Relaxed surfaces of ZrTa3Mn4 (Im-3m)

Miller indices refer to the conventional cell with roughly a = 6.2 Å. A slab's termination, or an adsorbate's site, needn't be the most stable one. Unless it was free, the lattice is the bulk crystal's, which may come from another functional.

A (110) slab (12 Mn, 9 Ta and 3 Zr atoms), relaxed in r2SCAN with the first 8 atoms held:
24
Lattice="5.3212 0 0 -1.7737 5.0169 0 0 0 25.8619" pbc="T T F"
Mn 0.887 1.254 11.845
Ta 3.547 1.254 11.845
Ta 0 3.763 11.845
Mn 2.661 3.763 11.845
Zr 0 0 14.017
Mn 2.661 0 14.017
Mn -0.887 2.508 14.017
Ta 1.774 2.508 14.017
Ta 3.564 1.242 7.543
Ta -0.017 3.774 7.543
Mn 0.862 1.218 7.597
Mn 2.686 3.799 7.597
Mn 2.661 0 9.646
Mn -0.887 2.508 9.646
Ta 0 0 9.663
Zr 1.774 2.508 9.667
Mn 0.889 1.258 16.208
Ta 3.514 1.278 16.203
Ta 0.034 3.739 16.203
Mn 2.658 3.759 16.208
Ta 0 0 18.232
Mn 2.661 0 18.192
Mn -0.887 2.508 18.192
Zr 1.774 2.508 18.525

A (100) slab (16 Mn, 12 Ta and 4 Zr atoms), relaxed in r2SCAN with the first 16 atoms held:
32
Lattice="6.1444 0 0 0 6.1444 0 0 0 25.7527" pbc="T T F"
Mn 1.536 1.536 10.572
Mn 4.608 1.536 10.572
Mn 1.536 4.608 10.572
Mn 4.608 4.608 10.572
Zr 0 0 12.108
Ta 3.072 0 12.108
Ta 0 3.072 12.108
Ta 3.072 3.072 12.108
Mn 1.536 1.536 13.644
Mn 4.608 1.536 13.644
Mn 1.536 4.608 13.644
Mn 4.608 4.608 13.644
Ta 0 0 15.181
Ta 3.072 0 15.181
Ta 0 3.072 15.181
Zr 3.072 3.072 15.181
Mn 1.287 1.287 7.628
Mn 4.858 1.287 7.628
Mn 1.287 4.858 7.628
Mn 4.858 4.858 7.628
Zr 3.072 3.072 8.84
Ta 3.072 0 9.029
Ta 0 3.072 9.029
Ta 0 0 9.173
Mn 1.532 1.532 16.799
Mn 4.612 1.532 16.799
Mn 1.532 4.612 16.799
Mn 4.612 4.612 16.799
Ta 3.072 0 18.112
Ta 0 3.072 18.112
Ta 3.072 3.072 18.188
Zr 0 0 18.394

A (211) slab (20 Mn, 15 Ta and 5 Zr atoms), relaxed in r2SCAN:
40
Lattice="5.3212 0 0 0 8.6895 0 0 0 27.5422" pbc="T T F"
Ta 0.004 6.445 7.758
Mn 2.82 6.403 7.78
Zr 3.559 0.126 8.578
Ta 3.504 4.309 8.795
Mn 0.864 4.421 8.852
Mn 0.859 8.57 8.895
Ta 1.742 2.154 9.99
Mn 4.395 2.178 10.025
Mn 4.462 6.537 10.029
Ta 1.849 6.552 10.044
Mn 2.683 0.029 11.226
Ta 5.292 0.008 11.228
Zr 0.001 4.348 11.271
Mn 2.672 4.342 11.255
Mn 0.895 2.182 12.505
Ta 3.543 2.176 12.51
Mn 0.887 6.526 12.535
Ta 3.55 6.533 12.546
Zr 1.774 0.017 13.771
Mn 4.434 0.018 13.771
Mn 4.434 4.348 13.771
Ta 1.774 4.352 13.771
Ta 0.005 2.176 15.032
Mn 2.653 2.182 15.038
Mn 2.661 6.526 15.007
Ta 5.319 6.533 14.996
Mn 0.864 0.029 16.316
Ta 3.576 0.008 16.314
Mn 0.875 4.342 16.287
Zr 3.547 4.348 16.271
Mn 4.473 2.178 17.517
Mn 4.407 6.537 17.513
Ta 1.699 6.552 17.499
Ta 1.805 2.154 17.552
Mn 2.689 8.57 18.647
Ta 0.043 4.309 18.747
Mn 2.684 4.421 18.69
Zr 5.31 0.126 18.964
Mn 0.728 6.403 19.762
Ta 3.544 6.445 19.785

A (321) slab (28 Mn, 21 Ta and 7 Zr atoms), relaxed in r2SCAN with the first 24 atoms held:
56
Lattice="5.3212 0 0 -1.7737 13.2734 0 0 0 25.674" pbc="T T F"
Zr 1.774 3.792 10.784
Mn 4.434 3.792 10.784
Mn 0.887 10.429 10.784
Ta 3.547 10.429 10.784
Ta 0 1.422 11.605
Mn 2.661 1.422 11.605
Mn -0.887 8.059 11.605
Ta 1.774 8.059 11.605
Ta 0 5.689 12.426
Mn 2.661 5.689 12.426
Mn -0.887 12.325 12.426
Zr 1.774 12.325 12.426
Mn 0.887 3.318 13.248
Ta 3.547 3.318 13.248
Ta 0 9.955 13.248
Mn 2.661 9.955 13.248
Ta 1.774 0.948 14.069
Mn 4.434 0.948 14.069
Mn 0.887 7.585 14.069
Zr 3.547 7.585 14.069
Ta 1.774 5.215 14.89
Mn 4.434 5.215 14.89
Mn 0.887 11.851 14.89
Ta 3.547 11.851 14.89
Zr 5.291 0.082 7.486
Mn -0.761 6.383 7.706
Ta 1.758 6.551 7.708
Mn 0.969 13.18 7.782
Ta -0.012 4.214 8.342
Mn 2.618 4.348 8.413
Ta 1.831 10.937 8.398
Mn -0.935 11.056 8.452
Zr -0.076 8.58 8.991
Ta 3.526 1.893 9.144
Mn 0.832 1.881 9.168
Mn 2.595 8.495 9.194
Mn 0.905 6.17 9.963
Ta 3.592 6.161 9.98
Ta -0.014 12.81 9.964
Mn 2.672 12.818 9.962
Zr -0.02 2.852 15.713
Mn 2.65 2.857 15.696
Mn -0.904 9.5 15.727
Ta 1.718 9.512 15.71
Ta 3.591 0.442 16.532
Mn 0.963 0.501 16.477
Mn 2.694 7.131 16.541
Ta 0.051 7.076 16.558
Mn 0.991 4.716 17.245
Mn 2.683 11.28 17.193
Ta 3.521 4.794 17.326
Zr -0.028 11.479 17.519
Mn 0.787 8.992 17.924
Ta 1.906 2.379 17.981
Mn 4.255 2.448 17.967
Ta 3.593 8.964 17.951
